Relaxed crystal structures

Co2Ni4B (I4/mmm), relaxed in r2SCAN:
{"group": "I4/mmm", "cell": {"a": 2.457, "c": 22.619}, "sites": [["Co", "4e", 0, 0, 0.2886], ["Ni", "4e", 0, 0, 0.1351], ["Ni", "4e", 0, 0, 0.4465], ["B", "2a", 0, 0, 0]]}

Co2Ni4B (C2/m), relaxed in r2SCAN:
{"group": "C2/m", "cell": {"a": 8.291, "b": 2.561, "c": 13.311, "beta": 103.09}, "sites": [["Ni", "4i", 0.8757, 0, 0.0306], ["Ni", "4i", 0.6176, 0, 0.1357], ["B", "4i", 0.2964, 0, 0.1231], ["Ni", "4i", 0.9309, 0, 0.2255], ["Ni", "4i", 0.2315, 0, 0.3005], ["Co", "4i", 0.5456, 0, 0.3853], ["Co", "4i", 0.8452, 0, 0.4575]]}

Co2Ni4B (P21/c), relaxed in r2SCAN:
{"group": "P2_1/a", "cell": {"a": 4.955, "b": 4.348, "c": 12.823, "beta": 93.6}, "sites": [["Ni", "4e", 0.1868, 0.3388, 0.0309], ["Ni", "4e", 0.0485, 0.8616, 0.1339], ["B", "4e", 0.904, 0.4381, 0.1276], ["Ni", "4e", 0.2181, 0.341, 0.2264], ["Ni", "4e", 0.3637, 0.8437, 0.2989], ["Co", "4e", 0.5215, 0.3488, 0.3852], ["Co", "4e", 0.6686, 0.8417, 0.4585]]}

Co2Ni4B (P21/c), relaxed in r2SCAN:
{"group": "P2_1/a", "cell": {"a": 4.949, "b": 4.339, "c": 25.687, "beta": 93.55}, "sites": [["Ni", "4e", 0.8226, 0.3399, 0.0163], ["Ni", "4e", 0.9958, 0.8667, 0.0652], ["B", "4e", 0.1352, 0.4373, 0.0654], ["Ni", "4e", 0.855, 0.339, 0.1149], ["Ni", "4e", 0.7302, 0.8401, 0.1465], ["Ni", "4e", 0.5907, 0.361, 0.1978], ["B", "4e", 0.4458, 0.9385, 0.1943], ["Ni", "4e", 0.7604, 0.8397, 0.2439], ["Ni", "4e", 0.9058, 0.3443, 0.2806], ["Co", "4e", 0.0611, 0.8499, 0.3227], ["Co", "4e", 0.2098, 0.3396, 0.3604], ["Ni", "4e", 0.3672, 0.8412, 0.4013], ["Co", "4e", 0.5158, 0.3421, 0.4401], ["Co", "4e", 0.6702, 0.8375, 0.4808]]}

Co2Ni4B (Pbcm), relaxed in r2SCAN:
{"group": "Pbcm", "cell": {"a": 4.344, "b": 4.939, "c": 12.945}, "sites": [["Ni", "4c", 0.0871, 0.25, 0], ["Co", "8e", 0.5905, 0.1035, 0.0781], ["Ni", "8e", 0.094, 0.9726, 0.1541], ["Ni", "4d", 0.6068, 0.8192, 0.25], ["B", "4d", 0.1875, 0.6726, 0.25]]}

Co2Ni4B (P2/c), relaxed in r2SCAN:
{"group": "P2/a", "cell": {"a": 4.961, "b": 4.356, "c": 12.879, "beta": 92.6}, "sites": [["Ni", "2e", 0.25, 0.0849, 0], ["Ni", "4g", 0.4097, 0.6068, 0.0872], ["B", "4g", 0.5593, 0.1965, 0.0995], ["Ni", "4g", 0.2648, 0.0904, 0.1904], ["Ni", "4g", 0.1424, 0.5924, 0.2595], ["Co", "4g", 0.0091, 0.1033, 0.3458], ["Co", "4g", 0.8821, 0.592, 0.4202], ["Ni", "2f", 0.75, 0.0951, 0.5]]}

Co2Ni4B (P4/mbm), relaxed in r2SCAN:
{"group": "P4/mbm", "cell": {"a": 4.854, "c": 11.767}, "sites": [["Ni", "4g", 0.168, 0.668, 0], ["B", "4e", 0, 0, 0.0897], ["Ni", "8k", 0.2958, 0.7958, 0.1875], ["Co", "4e", 0, 0, 0.3446], ["Co", "4f", 0, 0.5, 0.3486], ["Ni", "4h", 0.2519, 0.7519, 0.5]]}

Co2Ni4B (P4/nbm), relaxed in r2SCAN:
{"group": "P4/nbm", "origin": 1, "cell": {"a": 4.877, "c": 28.886}, "sites": [["B", "2a", 0, 0, 0], ["B", "4g", 0, 0, 0.074], ["B", "4g", 0, 0, 0.1474], ["Ni", "8m", 0.1698, 0.6698, 0.0368], ["Ni", "8m", 0.3311, 0.8311, 0.1105], ["Ni", "8m", 0.2052, 0.7052, 0.1868], ["Co", "4g", 0, 0, 0.2505], ["Co", "4h", 0, 0.5, 0.2521], ["Ni", "8m", 0.2488, 0.7488, 0.3135], ["Co", "4g", 0, 0, 0.3757], ["Co", "4h", 0, 0.5, 0.3758], ["Ni", "8m", 0.2498, 0.7498, 0.4379], ["Co", "2b", 0, 0, 0.5], ["Co", "2d", 0, 0.5, 0.5]]}
